Relaxed crystal structures

Ba2SiSb6 (R-3m), relaxed in r2SCAN:
{"group": "R-3m", "cell": {"a": 6.911, "c": 20.238}, "sites": [["Ba", "6c", 0, 0, 0.2743], ["Si", "3a", 0, 0, 0], ["Sb", "18h", 0.1564, 0.8436, 0.1003]]}

Ba2SiSb6 (C2/m), relaxed in r2SCAN:
{"group": "C2/m", "cell": {"a": 28.234, "b": 4.285, "c": 10.084, "beta": 98.25}, "sites": [["Si", "4i", 0.0417, 0, 0.0039], ["Sb", "4i", 0.0667, 0.5, 0.8705], ["Sb", "4i", 0.0866, 0, 0.246], ["Sb", "4i", 0.0497, 0.5, 0.4307], ["Sb", "4i", 0.0767, 0, 0.6378], ["Ba", "4i", 0.1677, 0, 0.9515], ["Ba", "4i", 0.182, 0, 0.5033], ["Sb", "4i", 0.1897, 0.5, 0.2328], ["Sb", "4i", 0.2382, 0.5, 0.7602]]}

Ba2SiSb6 (C2/m), relaxed in r2SCAN:
{"group": "C2/m", "cell": {"a": 10.998, "b": 8.733, "c": 51.785, "beta": 90.1}, "sites": [["Si", "4i", 0.8984, 0, 0.0041], ["Si", "8j", 0.1669, 0.2273, 0.0128], ["Si", "4g", 0, 0.3742, 0], ["Sb", "4i", 0.8804, 0, 0.0547], ["Sb", "8j", 0.7338, 0.2704, 0.0598], ["Ba", "4i", 0.501, 0, 0.0704], ["Sb", "4i", 0.7311, 0, 0.1238], ["Sb", "8j", 0.8735, 0.2737, 0.127], ["Ba", "4i", 0.0989, 0, 0.112], ["Sb", "4i", 0.6476, 0, 0.1761], ["Sb", "8j", 0.5062, 0.2746, 0.1738], ["Ba", "4i", 0.2795, 0, 0.1876], ["Sb", "4i", 0.5019, 0, 0.2406], ["Sb", "8j", 0.6436, 0.2738, 0.2434], ["Ba", "4i", 0.8701, 0, 0.229], ["Sb", "4i", 0.4175, 0, 0.293], ["Sb", "8j", 0.276, 0.2741, 0.2903], ["Ba", "4i", 0.0496, 0, 0.3044], ["Sb", "4i", 0.2723, 0, 0.3572], ["Sb", "8j", 0.4139, 0.274, 0.36], ["Ba", "4i", 0.6403, 0, 0.3457], ["Sb", "4i", 0.1877, 0, 0.4096], ["Sb", "8j", 0.0462, 0.2741, 0.4069], ["Ba", "4i", 0.8197, 0, 0.421], ["Sb", "4i", 0.0423, 0, 0.4738], ["Sb", "8j", 0.1838, 0.2741, 0.4766], ["Ba", "4i", 0.4102, 0, 0.4623]]}

Ba2SiSb6 (C2/m), relaxed in r2SCAN:
{"group": "C2/m", "cell": {"a": 10.901, "b": 8.48, "c": 16.431, "beta": 122.64}, "sites": [["Si", "4i", 0.123, 0, 0.0236], ["Sb", "4i", 0.8972, 0, 0.1413], ["Sb", "8j", 0.7492, 0.2774, 0.1503], ["Ba", "4i", 0.56, 0, 0.2031], ["Sb", "4i", 0.9595, 0, 0.4012], ["Sb", "8j", 0.1141, 0.2791, 0.4119], ["Ba", "4i", 0.2959, 0, 0.3578]]}

Ba2SiSb6 (C2/c), relaxed in r2SCAN:
{"group": "C2/c", "cell": {"a": 13.001, "b": 7.499, "c": 14.826, "beta": 109.41}, "sites": [["Si", "4e", 0, -0.0603, 0.25], ["Sb", "8f", 0.1016, 0.1913, 0.1987], ["Sb", "8f", 0.9073, 0.7161, 0.1144], ["Sb", "8f", 0.1157, 1.0234, 0.031], ["Ba", "8f", 0.1817, 0.5502, 0.0994]]}

Ba2SiSb6 (C2/m), relaxed in r2SCAN:
{"group": "C2/m", "cell": {"a": 10.9, "b": 8.5, "c": 52.837, "beta": 88.53}, "sites": [["Si", "4i", 0.0655, 0, 0.0172], ["Si", "8j", 0.1803, 0.2494, 0.0177], ["Si", "4i", 0.0686, 0.5, 0.0154], ["Sb", "4i", 0.9456, 0, 0.0611], ["Sb", "8j", 0.7965, 0.274, 0.0597], ["Ba", "4i", 0.5595, 0, 0.0777], ["Sb", "4i", 0.7823, 0, 0.128], ["Sb", "8j", 0.9277, 0.2757, 0.1312], ["Ba", "4i", 0.1568, 0, 0.1145], ["Sb", "4i", 0.6962, 0, 0.1795], ["Sb", "8j", 0.5522, 0.2792, 0.177], ["Ba", "4i", 0.3237, 0, 0.1909], ["Sb", "4i", 0.5361, 0, 0.2434], ["Sb", "8j", 0.6808, 0.2779, 0.2463], ["Ba", "4i", 0.9093, 0, 0.2318], ["Sb", "4i", 0.4495, 0, 0.2951], ["Sb", "8j", 0.3051, 0.2782, 0.2923], ["Ba", "4i", 0.0768, 0, 0.3066], ["Sb", "4i", 0.29, 0, 0.3588], ["Sb", "8j", 0.4343, 0.2782, 0.3617], ["Ba", "4i", 0.6626, 0, 0.3472], ["Sb", "4i", 0.203, 0, 0.4105], ["Sb", "8j", 0.0587, 0.2783, 0.4076], ["Ba", "4i", 0.8304, 0, 0.422], ["Sb", "4i", 0.0435, 0, 0.4742], ["Sb", "8j", 0.1878, 0.2782, 0.477], ["Ba", "4i", 0.4161, 0, 0.4626]]}

Ba2SiSb6 (P21/m), relaxed in r2SCAN:
{"group": "P2_1/m", "cell": {"a": 10.382, "b": 4.277, "c": 14.137, "beta": 83.3}, "sites": [["Si", "2e", 0.0593, 0.25, -0.0035], ["Sb", "2e", 0.1459, 0.25, 0.1607], ["Sb", "2e", 0.2078, 0.25, 0.8362], ["Sb", "2e", 0.3258, 0.75, 0.1732], ["Sb", "2e", 0.3838, 0.75, 0.869], ["Ba", "2e", 1.0176, 0.75, 0.3514], ["Ba", "2e", 0.541, 0.75, 0.3531], ["Sb", "2e", 0.2718, 0.25, 0.4005], ["Sb", "2e", 0.7637, 0.25, 0.4581]]}

SiSb (P63/mmc), no spin, relaxed in r2SCAN:
{"group": "P6_3/mmc", "cell": {"a": 3.991, "c": 17.334}, "sites": [["Si", "4f", "1/3", "2/3", 0.1823], ["Sb", "4f", "1/3", "2/3", 0.6127]]}

Ba2SiSb6 (C2/c), relaxed in r2SCAN:
{"group": "C2/c", "cell": {"a": 15.896, "b": 8.987, "c": 11.834, "beta": 132.1}, "sites": [["Ba", "8f", 0.2185, 0.0567, 0.1211], ["Si", "4e", 0, 0.3766, 0.25], ["Sb", "8f", 0.0625, 0.1657, 0.7047], ["Sb", "8f", 0.0627, 0.4362, 0.9658], ["Sb", "8f", 0.1646, 0.1982, 0.3473]]}
